Relaxed surfaces of Sm4Re3Al5 (C2221)

Miller indices refer to the conventional cell with roughly a = 11.1 Å, b = 11.1 Å, c = 7.8 Å. A slab's termination, or an adsorbate's site, needn't be the most stable one. Unless it was free, the lattice is the bulk crystal's, which may come from another functional.

A (100) slab with AlRe3Sm12 beyond the crystal's formula (Al16Re12Sm24), relaxed in r2SCAN:
52
Lattice="7.7853 0 0 0 11.1236 0 0 0 26.5292" pbc="T T F"
Sm 1.446 1.363 7.279
Sm 6.01 4.259 7.347
Sm 1.775 6.865 7.347
Sm 6.339 9.761 7.279
Sm 4.877 1.375 9.095
Sm 2.812 4.055 9.119
Sm 4.973 7.069 9.119
Sm 2.908 9.749 9.095
Re 0 0 9.291
Al 7.639 2.774 9.387
Al 0 5.562 9.373
Al 0.147 8.349 9.387
Re 1.784 1.282 10.449
Re 5.709 4.297 10.431
Re 2.076 6.827 10.431
Re 6.001 9.841 10.449
Al 3.893 0 11.719
Al 3.829 2.814 11.726
Re 3.893 5.562 11.652
Al 3.957 8.31 11.726
Sm 6.792 1.427 11.942
Sm 0.993 9.697 11.942
Sm 0.926 4.165 11.98
Sm 6.859 6.959 11.98
Al 1.946 1.372 13.265
Al 5.839 4.296 13.265
Al 1.946 6.828 13.265
Al 5.839 9.752 13.265
Sm 2.966 4.165 14.549
Sm 4.819 6.959 14.549
Sm 4.886 1.427 14.587
Sm 2.899 9.697 14.587
Al 0 0 14.81
Al 0.064 2.814 14.803
Al 7.721 8.31 14.803
Re 0 5.562 14.877
Re 2.108 1.282 16.08
Re 5.969 4.297 16.098
Re 1.816 6.827 16.098
Re 5.677 9.841 16.08
Al 4.039 2.774 17.142
Al 3.746 8.349 17.142
Re 3.893 0 17.238
Al 3.893 5.562 17.156
Sm 6.801 1.375 17.435
Sm 1.08 4.055 17.41
Sm 6.705 7.069 17.41
Sm 0.985 9.749 17.435
Sm 5.668 4.259 19.182
Sm 2.117 6.865 19.182
Sm 2.446 1.363 19.25
Sm 5.339 9.761 19.25

A (100) slab with Al4Sm8 beyond the crystal's formula (Al24Re12Sm24), relaxed in r2SCAN:
60
Lattice="7.7853 0 0 0 11.1236 0 0 0 29.3188" pbc="T T F"
Sm 0.994 4.162 7.82
Sm 6.791 6.962 7.82
Sm 6.698 1.325 7.95
Sm 1.087 9.798 7.95
Al 1.795 1.429 9.189
Al 5.932 4.206 9.159
Al 1.853 6.917 9.159
Al 5.99 9.694 9.189
Sm 4.735 1.393 10.531
Sm 2.953 4.135 10.477
Sm 4.832 6.989 10.477
Sm 3.05 9.731 10.531
Re 0 0 10.635
Al 7.718 2.757 10.594
Al 0 5.562 10.605
Al 0.067 8.367 10.594
Re 1.809 1.252 11.904
Re 5.691 4.286 11.913
Re 2.094 6.838 11.913
Re 5.977 9.872 11.904
Re 3.893 5.562 13.104
Al 3.893 0 13.174
Al 3.814 2.827 13.155
Al 3.971 8.296 13.155
Sm 6.832 1.433 13.255
Sm 0.918 4.188 13.271
Sm 6.867 6.936 13.271
Sm 0.953 9.691 13.255
Al 1.946 1.355 14.659
Al 5.839 4.284 14.659
Al 1.946 6.84 14.659
Al 5.839 9.769 14.659
Sm 2.974 4.188 16.048
Sm 4.811 6.936 16.048
Al 0 0 16.145
Sm 4.846 1.433 16.064
Sm 2.939 9.691 16.064
Al 0.079 2.827 16.164
Re 0 5.562 16.215
Al 7.707 8.296 16.164
Re 2.084 1.252 17.415
Re 5.987 4.286 17.406
Re 1.799 6.838 17.406
Re 5.701 9.872 17.415
Re 3.893 0 18.684
Al 3.96 2.757 18.725
Al 3.893 5.562 18.714
Al 3.825 8.367 18.725
Sm 6.943 1.393 18.788
Sm 0.939 4.135 18.842
Sm 6.846 6.989 18.842
Sm 0.842 9.731 18.788
Al 2.098 1.429 20.13
Al 5.688 9.694 20.13
Al 5.746 4.206 20.16
Al 2.04 6.917 20.16
Sm 4.98 1.325 21.369
Sm 2.805 9.798 21.369
Sm 2.899 4.162 21.499
Sm 4.887 6.962 21.499

A (100) slab with Al2Re6Sm20 beyond the crystal's formula (Al32Re24Sm44), relaxed in r2SCAN:
100
Lattice="7.7853 0 0 0 22.2473 0 0 0 26.5292" pbc="T T F"
Sm 1.444 1.33 7.313
Sm 6.342 9.794 7.313
Sm 1.532 12.402 7.304
Sm 6.006 15.323 7.311
Sm 1.779 18.048 7.311
Sm 6.254 20.969 7.304
Sm 4.85 1.517 9.117
Sm 2.935 9.607 9.117
Sm 4.867 12.43 9.086
Sm 2.815 15.175 9.053
Sm 4.97 18.196 9.053
Sm 2.918 20.941 9.086
Sm 2.839 4.148 9.184
Sm 4.947 6.976 9.184
Re 7.743 0.14 9.282
Re 0.043 10.984 9.282
Al 7.652 13.839 9.334
Al 0 16.685 9.289
Al 0.133 19.532 9.334
Al 7.631 2.891 9.386
Al 0 5.562 9.443
Al 0.154 8.232 9.386
Re 1.8 12.341 10.391
Re 5.718 15.386 10.356
Re 2.068 17.985 10.356
Re 5.986 21.029 10.391
Re 1.793 1.32 10.488
Re 5.992 9.803 10.488
Re 5.709 4.348 10.599
Re 2.076 6.776 10.599
Re 3.893 16.685 11.559
Al 3.896 0.028 11.71
Al 3.889 11.095 11.71
Al 3.833 13.915 11.662
Al 3.952 19.456 11.662
Al 3.803 2.829 11.788
Re 3.893 5.562 11.806
Al 3.983 8.294 11.788
Sm 6.784 1.49 11.939
Sm 1.001 9.634 11.939
Sm 6.804 12.512 11.91
Sm 0.947 15.269 11.884
Sm 6.838 18.102 11.884
Sm 0.981 20.859 11.91
Sm 0.918 4.17 12.036
Sm 6.868 6.953 12.036
Al 1.956 12.486 13.221
Al 5.848 15.425 13.154
Al 1.937 17.946 13.154
Al 5.829 20.885 13.221
Al 1.936 1.362 13.308
Al 5.849 9.762 13.308
Al 5.83 4.301 13.375
Al 1.956 6.823 13.375
Sm 2.975 15.294 14.493
Sm 4.81 18.077 14.493
Sm 4.874 1.388 14.619
Sm 2.946 4.145 14.645
Sm 4.84 6.978 14.645
Sm 2.911 9.735 14.619
Sm 4.894 12.613 14.59
Sm 2.892 20.758 14.59
Al 0.09 13.953 14.741
Re 0 16.685 14.723
Al 7.695 19.418 14.741
Al 7.782 11.152 14.819
Al 0.003 22.219 14.819
Al 0.06 2.791 14.867
Al 7.726 8.333 14.867
Re 0 5.562 14.97
Re 5.969 15.471 15.93
Re 1.817 17.899 15.93
Re 2.1 12.444 16.041
Re 5.686 20.927 16.041
Re 2.093 1.218 16.138
Re 5.692 9.906 16.138
Re 5.96 4.262 16.173
Re 1.825 6.861 16.173
Al 4.047 14.015 17.143
Al 3.893 16.685 17.086
Al 3.738 19.356 17.143
Al 4.026 2.715 17.195
Al 3.893 5.562 17.241
Al 3.76 8.409 17.195
Re 3.935 11.264 17.247
Re 3.85 22.107 17.247
Sm 1.054 15.271 17.345
Sm 6.731 18.1 17.345
Sm 6.811 1.306 17.443
Sm 0.974 9.817 17.443
Sm 6.828 12.64 17.413
Sm 0.958 20.731 17.413
Sm 1.078 4.051 17.476
Sm 6.707 7.072 17.476
Sm 2.361 1.279 19.225
Sm 5.672 4.199 19.219
Sm 2.114 6.925 19.219
Sm 5.424 9.845 19.225
Sm 2.449 12.454 19.216
Sm 5.336 20.917 19.216

A (100) slab with Al8Sm14 beyond the crystal's formula (Al48Re24Sm46), relaxed in r2SCAN:
118
Lattice="11.1236 0 0 0 15.5706 0 0 0 29.3188" pbc="T T F"
Sm 4.163 6.756 7.833
Sm 6.961 8.763 7.816
Sm 4.248 14.766 7.834
Sm 1.347 1.101 7.943
Sm 1.314 8.853 7.948
Sm 9.746 14.682 7.942
Sm 9.8 6.684 7.958
Al 1.429 13.805 9.136
Al 4.118 1.919 9.186
Al 9.796 1.867 9.235
Al 6.918 5.918 9.169
Al 1.428 5.989 9.207
Al 4.211 9.624 9.156
Al 9.686 9.575 9.195
Al 6.926 13.73 9.22
Sm 6.966 2.851 10.316
Sm 4.155 12.653 10.443
Sm 9.72 4.747 10.543
Sm 4.137 4.864 10.512
Sm 6.981 10.723 10.487
Sm 1.386 10.838 10.517
Sm 9.718 12.55 10.495
Al 2.746 0.058 10.585
Sm 1.399 3.064 10.55
Al 8.362 7.716 10.596
Al 5.564 7.782 10.605
Re 11.122 7.786 10.645
Al 2.751 7.863 10.601
Re 11.109 15.551 10.639
Al 5.53 15.545 10.658
Al 8.387 15.473 10.671
Re 9.859 1.798 11.911
Re 4.325 2.085 11.887
Re 6.839 5.68 11.899
Re 1.257 5.982 11.918
Re 9.858 9.595 11.907
Re 4.288 9.884 11.904
Re 6.838 13.486 11.936
Re 1.255 13.755 11.89
Al 8.281 3.783 13.098
Re 5.571 3.889 13.077
Re 5.557 11.682 13.107
Al 2.823 11.75 13.136
Sm 1.434 0.95 13.246
Al 0 3.888 13.183
Al 2.837 3.957 13.174
Al 8.296 11.604 13.154
Al 11.117 11.675 13.157
Sm 6.934 0.918 13.286
Sm 9.685 6.828 13.256
Sm 4.184 6.878 13.279
Sm 1.426 8.745 13.258
Sm 6.932 8.706 13.27
Sm 4.169 14.643 13.292
Sm 9.71 14.607 13.286
Al 6.837 5.838 14.644
Al 4.276 1.946 14.659
Al 9.76 1.946 14.659
Al 1.355 5.848 14.668
Al 4.28 9.732 14.659
Al 9.762 9.732 14.659
Al 1.355 13.615 14.651
Al 6.837 13.625 14.675
Sm 6.934 2.975 16.033
Sm 4.169 4.82 16.027
Sm 9.71 4.856 16.033
Sm 6.932 10.757 16.049
Sm 4.184 12.586 16.04
Al 0 0.005 16.136
Sm 1.434 2.943 16.073
Sm 1.426 10.719 16.061
Sm 9.685 12.636 16.062
Al 2.837 15.506 16.145
Re 5.571 0.003 16.242
Al 8.281 0.109 16.22
Al 2.823 7.713 16.183
Re 5.557 7.781 16.212
Al 11.117 7.788 16.162
Al 8.296 7.859 16.164
Re 4.325 1.807 17.432
Re 9.859 2.094 17.408
Re 1.255 5.708 17.429
Re 6.838 5.977 17.382
Re 4.288 9.579 17.415
Re 9.858 9.868 17.412
Re 1.257 13.482 17.401
Re 6.839 13.783 17.419
Al 8.387 3.99 18.648
Al 2.746 3.835 18.734
Al 5.53 3.918 18.661
Re 11.109 3.912 18.679
Al 2.751 11.601 18.718
Al 5.564 11.681 18.714
Al 8.362 11.747 18.723
Re 11.122 11.677 18.674
Sm 1.399 0.829 18.769
Sm 9.718 6.913 18.823
Sm 1.386 8.625 18.802
Sm 6.981 8.74 18.832
Sm 4.137 14.599 18.807
Sm 9.72 14.716 18.776
Sm 4.155 6.81 18.876
Sm 6.966 1.041 19.003
Al 4.118 1.974 20.133
Al 9.796 2.026 20.084
Al 6.926 5.733 20.099
Al 9.686 9.889 20.124
Al 1.428 13.474 20.112
Al 6.918 13.545 20.15
Al 1.429 5.658 20.183
Al 4.211 9.839 20.163
Sm 1.347 2.791 21.376
Sm 9.746 4.781 21.377
Sm 1.314 10.61 21.37
Sm 9.8 12.779 21.361
Sm 4.248 4.697 21.484
Sm 6.961 10.7 21.503
Sm 4.163 12.707 21.485

A (100) slab with Al10Sm10 beyond the crystal's formula (Al30Re12Sm26), relaxed in r2SCAN:
68
Lattice="7.7853 0 0 0 11.1236 0 0 0 29.64" pbc="T T F"
Sm 3.893 0 7.052
Al 3.982 2.902 7.855
Sm 1.101 4.144 7.872
Al 3.893 5.562 7.932
Sm 6.684 6.98 7.872
Al 3.803 8.222 7.855
Sm 6.815 1.446 7.987
Sm 0.971 9.678 7.987
Al 1.889 1.332 9.28
Al 5.896 9.792 9.28
Al 5.888 4.234 9.355
Al 1.897 6.889 9.355
Sm 4.806 1.394 10.631
Sm 2.979 9.73 10.631
Al 7.758 2.747 10.704
Sm 2.92 4.13 10.687
Sm 4.865 6.993 10.687
Al 0.028 8.377 10.704
Re 0 0 10.777
Al 0 5.562 10.752
Re 1.799 1.237 12.041
Re 5.987 9.887 12.041
Re 5.708 4.293 12.094
Re 2.077 6.831 12.094
Al 3.893 0 13.297
Al 3.823 2.81 13.324
Re 3.893 5.562 13.279
Al 3.962 8.313 13.324
Sm 6.832 1.432 13.406
Sm 0.909 4.181 13.434
Sm 6.876 6.943 13.434
Sm 0.953 9.692 13.406
Al 1.946 1.348 14.82
Al 5.839 4.27 14.82
Al 1.946 6.853 14.82
Al 5.839 9.775 14.82
Sm 4.846 1.432 16.234
Sm 2.983 4.181 16.206
Sm 4.802 6.943 16.206
Sm 2.94 9.692 16.234
Al 0 0 16.343
Al 0.069 2.81 16.316
Al 7.716 8.313 16.316
Re 0 5.562 16.361
Re 5.97 4.293 17.546
Re 1.815 6.831 17.546
Re 2.094 1.237 17.599
Re 5.691 9.887 17.599
Re 3.893 0 18.863
Al 3.92 2.747 18.936
Al 3.893 5.562 18.888
Al 3.865 8.377 18.936
Sm 6.871 1.394 19.009
Sm 0.972 4.13 18.953
Sm 6.813 6.993 18.953
Sm 0.914 9.73 19.009
Al 5.79 4.234 20.285
Al 1.995 6.889 20.285
Al 2.003 1.332 20.36
Al 5.782 9.792 20.36
Sm 4.863 1.446 21.653
Al 0 5.562 21.708
Sm 2.922 9.678 21.653
Al 7.696 2.902 21.785
Sm 2.792 4.144 21.768
Sm 4.994 6.98 21.768
Al 0.089 8.222 21.785
Sm 0 0 22.588

A (100) slab with Sm6 beyond the crystal's formula (Al40Re24Sm38), relaxed in r2SCAN:
102
Lattice="11.1236 0 0 0 15.5706 0 0 0 29.3188" pbc="T T F"
Sm 9.744 6.923 7.946
Sm 4.261 7.01 7.862
Sm 1.352 8.846 7.954
Al 1.415 5.982 9.136
Al 6.928 5.899 9.237
Al 4.088 9.729 9.218
Al 9.815 9.676 9.255
Sm 1.374 2.911 10.423
Sm 4.161 4.849 10.45
Sm 6.974 10.643 10.38
Sm 7.016 2.829 10.452
Sm 9.745 4.788 10.489
Sm 4.093 12.743 10.464
Sm 9.736 12.668 10.451
Al 2.742 7.84 10.596
Sm 1.364 10.83 10.571
Al 5.535 7.748 10.678
Al 8.379 7.681 10.665
Re 11.106 7.76 10.657
Al 2.733 0.114 10.783
Al 8.384 15.467 10.784
Re -0.001 15.568 10.844
Al 5.56 15.566 10.79
Re 4.307 2.067 11.858
Re 6.839 5.673 11.931
Re 1.259 5.959 11.881
Re 9.85 9.594 11.92
Re 4.324 9.884 11.892
Re 6.82 13.502 11.856
Re 9.854 1.777 11.951
Re 1.26 13.797 11.982
Al 8.314 3.812 13.095
Al 0.007 3.887 13.088
Al 2.825 3.941 13.083
Re 5.562 3.876 13.082
Al 8.287 11.602 13.067
Re 5.566 11.698 13.052
Al 2.825 11.75 13.138
Al 11.105 11.679 13.159
Sm 1.412 0.994 13.338
Sm 6.948 0.95 13.343
Sm 9.705 6.818 13.283
Sm 4.172 6.854 13.301
Sm 1.436 8.746 13.263
Sm 6.95 8.712 13.289
Sm 4.149 14.62 13.342
Sm 9.703 14.573 13.353
Al 1.367 5.84 14.613
Al 6.832 13.598 14.629
Al 4.272 1.946 14.659
Al 9.747 1.946 14.659
Al 6.832 5.866 14.689
Al 4.287 9.732 14.659
Al 9.754 9.732 14.659
Al 1.367 13.623 14.706
Sm 1.412 2.899 15.98
Sm 6.948 2.942 15.976
Sm 4.149 4.843 15.977
Sm 9.703 4.89 15.965
Sm 6.95 10.751 16.029
Sm 4.172 12.609 16.018
Sm 9.705 12.645 16.036
Sm 1.436 10.717 16.056
Al 0.007 0.006 16.23
Re 5.562 0.017 16.237
Al 8.314 0.081 16.224
Al 2.825 7.713 16.181
Al 11.105 7.785 16.16
Al 2.825 15.522 16.236
Re 5.566 7.765 16.267
Al 8.287 7.862 16.251
Re 1.26 5.666 17.337
Re 9.854 2.116 17.368
Re 4.324 9.579 17.426
Re 9.85 9.869 17.399
Re 1.259 13.505 17.438
Re 6.839 13.79 17.388
Re 4.307 1.825 17.461
Re 6.82 5.961 17.463
Al 2.733 3.779 18.535
Re -0.001 3.896 18.475
Al 5.56 3.898 18.529
Al 8.384 3.996 18.535
Al 5.535 11.716 18.641
Sm 1.364 8.633 18.747
Al 2.742 11.624 18.723
Re 11.106 11.703 18.662
Al 8.379 11.783 18.654
Sm 9.745 14.675 18.83
Sm 1.374 0.982 18.896
Sm 7.016 1.064 18.867
Sm 4.093 6.721 18.854
Sm 9.736 6.795 18.868
Sm 6.974 8.821 18.939
Sm 4.161 14.614 18.869
Al 4.088 9.734 20.101
Al 9.815 9.788 20.064
Al 6.928 13.565 20.081
Al 1.415 13.481 20.183
Sm 1.352 10.618 21.365
Sm 9.744 12.54 21.372
Sm 4.261 12.454 21.456

A (100) slab with Al2Re6Sm12 beyond the crystal's formula (Al32Re24Sm36), relaxed in r2SCAN:
92
Lattice="11.1236 0 0 0 15.5706 0 0 0 26.5292" pbc="T T F"
Sm 9.912 1.443 7.406
Sm 1.204 6.34 7.393
Sm 6.992 2.838 9.095
Sm 1.43 2.928 9.104
Sm 4.123 4.947 9.088
Sm 9.686 4.852 9.102
Sm 7.03 10.646 9.125
Sm 1.367 10.686 9.098
Sm 4.099 12.713 9.134
Sm 9.762 12.682 9.103
Re 0.007 7.839 9.345
Al 2.752 0.1 9.366
Al 8.373 7.688 9.352
Al 5.574 7.802 9.386
Al 2.81 7.965 9.36
Al 8.312 15.394 9.378
Re 11.116 15.519 9.362
Al 5.553 15.555 9.402
Re 1.24 6.002 10.448
Re 9.876 1.783 10.462
Re 4.314 2.049 10.486
Re 6.804 5.731 10.473
Re 9.846 9.596 10.508
Re 4.318 9.875 10.487
Re 6.811 13.486 10.506
Re 1.284 13.758 10.515
Al 8.298 3.821 11.718
Al -0.001 3.892 11.696
Re 5.556 3.897 11.674
Al 2.821 3.972 11.711
Al 8.32 11.614 11.718
Al 0.003 11.68 11.718
Al 2.808 11.736 11.726
Re 5.566 11.672 11.69
Sm 1.439 0.992 11.94
Sm 4.154 6.843 11.935
Sm 9.685 6.795 11.928
Sm 6.968 8.727 11.943
Sm 1.43 8.773 11.934
Sm 9.698 14.579 11.949
Sm 6.972 0.947 11.952
Sm 4.157 14.626 11.958
Al 1.366 5.838 13.246
Al 4.294 1.946 13.265
Al 9.762 1.946 13.265
Al 6.834 5.829 13.253
Al 4.294 9.732 13.265
Al 9.759 9.732 13.265
Al 1.366 13.626 13.283
Al 6.834 13.634 13.277
Sm 1.439 2.901 14.59
Sm 6.972 2.946 14.577
Sm 4.157 4.837 14.571
Sm 9.698 4.884 14.58
Sm 1.43 10.691 14.595
Sm 6.968 10.737 14.586
Sm 4.154 12.621 14.594
Sm 9.685 12.668 14.601
Al -0.001 0 14.834
Al 8.298 0.071 14.812
Al 2.808 7.728 14.803
Al 0.003 7.784 14.811
Re 5.566 7.791 14.839
Al 8.32 7.849 14.811
Al 2.821 15.491 14.818
Re 5.556 15.566 14.855
Re 4.314 1.843 16.043
Re 1.284 5.705 16.014
Re 6.811 5.977 16.024
Re 4.318 9.588 16.042
Re 9.846 9.867 16.021
Re 9.876 2.109 16.067
Re 1.24 13.461 16.081
Re 6.804 13.732 16.056
Al 5.553 3.908 17.127
Al 5.574 11.661 17.144
Al 2.752 3.792 17.163
Re 11.116 3.944 17.167
Al 8.312 4.069 17.152
Al 2.81 11.499 17.169
Re 0.007 11.624 17.184
Al 8.373 11.775 17.177
Sm 1.43 0.964 17.425
Sm 6.992 1.055 17.434
Sm 4.099 6.751 17.395
Sm 9.762 6.781 17.426
Sm 1.367 8.777 17.431
Sm 7.03 8.818 17.404
Sm 4.123 14.516 17.441
Sm 9.686 14.612 17.427
Sm 9.912 2.45 19.124
Sm 1.204 13.123 19.136

A (100) slab with Sm4 beyond the crystal's formula (Al40Re24Sm36), relaxed in r2SCAN:
100
Lattice="7.7853 0 0 0 22.2473 0 0 0 29.2826" pbc="T T F"
Sm 6.84 1.397 7.961
Sm 0.945 20.85 7.961
Al 1.831 1.339 9.229
Al 5.955 20.908 9.229
Al 5.925 4.163 9.276
Al 1.86 18.084 9.276
Sm 2.86 4.208 10.347
Sm 4.926 18.039 10.347
Sm 4.951 7.058 10.447
Sm 2.834 15.189 10.447
Sm 4.766 1.433 10.516
Sm 2.863 9.777 10.468
Sm 4.922 12.471 10.468
Sm 3.019 20.815 10.516
Al 7.711 2.756 10.634
Al 0.075 19.492 10.634
Re 0 0 10.662
Al 7.781 5.63 10.702
Al 0.09 8.405 10.74
Al 7.695 13.842 10.74
Al 0.005 16.617 10.702
Re 0 11.124 10.803
Re 2.064 6.864 11.822
Re 5.722 15.383 11.822
Re 1.804 1.291 11.908
Re 5.704 4.342 11.925
Re 5.982 9.877 11.915
Re 1.803 12.37 11.915
Re 2.081 17.905 11.925
Re 5.981 20.956 11.908
Re 3.873 5.613 13.04
Re 3.913 16.634 13.04
Al 3.893 0 13.143
Al 3.804 2.865 13.079
Al 3.959 8.324 13.059
Al 3.893 11.124 13.088
Al 3.827 13.923 13.059
Al 3.982 19.383 13.079
Sm 6.825 1.428 13.268
Sm 0.932 4.193 13.288
Sm 6.85 6.981 13.314
Sm 0.987 9.705 13.32
Sm 6.798 12.542 13.32
Sm 0.935 15.266 13.314
Sm 6.853 18.054 13.288
Sm 0.96 20.819 13.268
Al 1.946 1.38 14.641
Al 5.839 4.314 14.641
Al 1.946 6.845 14.641
Al 5.839 9.766 14.641
Al 1.946 12.481 14.641
Al 5.839 15.402 14.641
Al 1.946 17.933 14.641
Al 5.839 20.868 14.641
Sm 4.852 1.428 16.014
Sm 2.96 4.193 15.994
Sm 4.827 6.981 15.969
Sm 2.906 9.705 15.962
Sm 4.88 12.542 15.962
Sm 2.958 15.266 15.969
Sm 4.825 18.054 15.994
Sm 2.933 20.819 16.014
Al 0 0 16.139
Al 0.089 2.865 16.204
Re 0.02 5.613 16.242
Al 7.719 8.324 16.224
Al 0 11.124 16.195
Al 0.066 13.923 16.224
Re 7.765 16.634 16.242
Al 7.696 19.383 16.204
Re 2.089 1.291 17.375
Re 5.974 4.342 17.357
Re 5.696 9.877 17.368
Re 2.09 12.37 17.368
Re 1.812 17.905 17.357
Re 5.697 20.956 17.375
Re 1.829 6.864 17.46
Re 5.956 15.383 17.46
Al 3.803 8.405 18.543
Re 3.893 11.124 18.48
Al 3.983 13.842 18.543
Re 3.893 0 18.621
Al 3.967 2.756 18.649
Al 3.897 5.63 18.581
Al 3.888 16.617 18.581
Al 3.818 19.492 18.649
Sm 6.912 1.433 18.766
Sm 6.727 7.058 18.836
Sm 1.029 9.777 18.814
Sm 6.756 12.471 18.814
Sm 1.058 15.189 18.836
Sm 0.874 20.815 18.766
Sm 1.033 4.208 18.935
Sm 6.752 18.039 18.935
Al 5.753 4.163 20.007
Al 2.032 18.084 20.007
Al 2.062 1.339 20.053
Al 5.723 20.908 20.053
Sm 4.837 1.397 21.322
Sm 2.948 20.85 21.322

A (100) slab with Al2Re6Sm10 beyond the crystal's formula (Al32Re24Sm34), relaxed in r2SCAN:
90
Lattice="13.5774 0 0 4.6492 12.7566 0 0 0 26.5292" pbc="T T F"
Sm 6.472 12.297 7.405
Sm 8.539 9.486 9.047
Sm 13.065 3.133 9.079
Sm 9.665 3.239 9.108
Sm 4.134 6.323 9.126
Sm 14.118 6.396 9.118
Sm 9.679 12.738 9.071
Sm 13.265 12.738 9.119
Sm 5.149 9.537 9.15
Re 13.552 0.03 9.365
Al 2.232 1.745 9.378
Al 4.59 3.18 9.401
Al 6.933 4.702 9.397
Re 9.102 6.351 9.45
Al 11.285 8.02 9.379
Al 13.667 9.566 9.392
Al 16.036 11.081 9.361
Re 6.703 11.99 10.445
Re 11.483 0.736 10.512
Re 6.795 2.205 10.476
Re 2.36 4.177 10.488
Re 11.183 5.618 10.538
Re 15.881 8.583 10.467
Re 11.454 10.527 10.458
Re 7.043 7.098 10.574
Al 9.081 1.524 11.713
Al 11.364 3.176 11.696
Al 13.62 4.847 11.693
Re 2.326 6.377 11.679
Al 4.606 7.875 11.733
Al 6.875 9.562 11.715
Al 9.146 11.214 11.679
Re 11.443 12.739 11.654
Sm 0.619 1.618 11.927
Sm 3.967 1.582 11.944
Sm 9.695 7.994 11.947
Sm 13.065 7.976 11.94
Sm 14.267 11.137 11.947
Sm 17.613 11.105 11.94
Sm 8.528 4.746 11.966
Sm 5.176 4.75 11.97
Al 11.344 0.795 13.249
Al 6.888 11.926 13.245
Al 6.734 2.309 13.268
Al 2.415 4.032 13.269
Al 11.372 5.561 13.257
Al 6.888 7.172 13.308
Al 15.836 8.692 13.267
Al 11.508 10.42 13.254
Sm 8.493 0.019 14.577
Sm 9.63 3.185 14.589
Sm 13.085 3.172 14.564
Sm 14.23 6.336 14.572
Sm 4.034 6.383 14.595
Sm 5.146 9.55 14.593
Sm 8.642 9.584 14.587
Sm 9.75 12.729 14.57
Al 2.344 1.556 14.808
Al 9.118 6.383 14.843
Al 11.48 7.936 14.804
Al 15.889 11.184 14.821
Al 4.661 12.732 14.803
Re 4.575 3.173 14.869
Al 6.792 4.817 14.861
Re 13.665 9.57 14.855
Re 11.351 0.977 15.981
Re 11.372 5.376 15.969
Re 6.912 11.792 16.01
Re 6.65 2.409 16.056
Re 2.491 3.938 16.061
Re 6.896 7.379 16.091
Re 15.722 8.782 16.052
Re 11.598 10.343 16.056
Al 6.793 0.001 17.127
Al 9.06 1.701 17.146
Re 11.38 3.177 17.079
Al 13.668 4.655 17.135
Al 2.322 6.346 17.137
Al 4.477 8.074 17.151
Re 6.857 9.612 17.162
Al 9.204 11.059 17.162
Sm 3.957 1.471 17.405
Sm 14.119 1.583 17.407
Sm 13.096 7.848 17.41
Sm 9.729 8.007 17.39
Sm 4.105 11.128 17.435
Sm 14.263 11.251 17.404
Sm 5.18 4.837 17.463
Sm 8.631 4.789 17.496
Sm 6.687 7.711 19.127

A (100) slab with Al12Sm8 beyond the crystal's formula (Al32Re12Sm24), relaxed in r2SCAN:
68
Lattice="7.7853 0 0 0 11.1236 0 0 0 29.64" pbc="T T F"
Al 3.893 5.562 7.843
Al 3.893 0 7.88
Al 3.853 2.745 7.875
Sm 1.044 4.175 7.892
Sm 6.741 6.949 7.892
Al 3.933 8.378 7.875
Sm 6.705 1.382 7.985
Sm 1.081 9.742 7.985
Al 1.843 1.364 9.308
Al 5.863 4.189 9.309
Al 1.923 6.935 9.309
Al 5.942 9.759 9.308
Sm 4.789 1.404 10.69
Al 7.727 2.756 10.707
Sm 2.909 4.146 10.652
Al 0 5.562 10.725
Sm 4.876 6.978 10.652
Al 0.058 8.367 10.707
Sm 2.996 9.719 10.69
Re 0 0 10.768
Re 1.793 1.239 12.052
Re 5.697 4.3 12.079
Re 2.089 6.824 12.079
Re 5.992 9.884 12.052
Al 3.893 0 13.321
Al 3.81 2.826 13.323
Re 3.893 5.562 13.28
Al 3.975 8.297 13.323
Sm 6.835 1.432 13.408
Sm 0.903 4.185 13.419
Sm 6.883 6.939 13.419
Sm 0.95 9.692 13.408
Al 1.946 1.352 14.82
Al 5.839 4.278 14.82
Al 1.946 6.846 14.82
Al 5.839 9.772 14.82
Sm 4.843 1.432 16.232
Sm 2.99 4.185 16.221
Sm 4.795 6.939 16.221
Sm 2.942 9.692 16.232
Al 0 0 16.319
Al 0.083 2.826 16.317
Al 7.703 8.297 16.317
Re 0 5.562 16.36
Re 2.1 1.239 17.588
Re 5.981 4.3 17.562
Re 1.804 6.824 17.562
Re 5.686 9.884 17.588
Re 3.893 0 18.873
Sm 6.889 1.404 18.95
Al 3.951 2.756 18.933
Al 3.893 5.562 18.915
Al 3.834 8.367 18.933
Sm 0.896 9.719 18.95
Sm 0.984 4.146 18.988
Sm 6.802 6.978 18.988
Al 2.049 1.364 20.332
Al 5.815 4.189 20.331
Al 1.97 6.935 20.331
Al 5.736 9.759 20.332
Sm 4.973 1.382 21.655
Sm 2.848 4.175 21.748
Sm 4.937 6.949 21.748
Sm 2.812 9.742 21.655
Al 0 0 21.76
Al 0.04 2.745 21.765
Al 0 5.562 21.797
Al 7.745 8.378 21.765
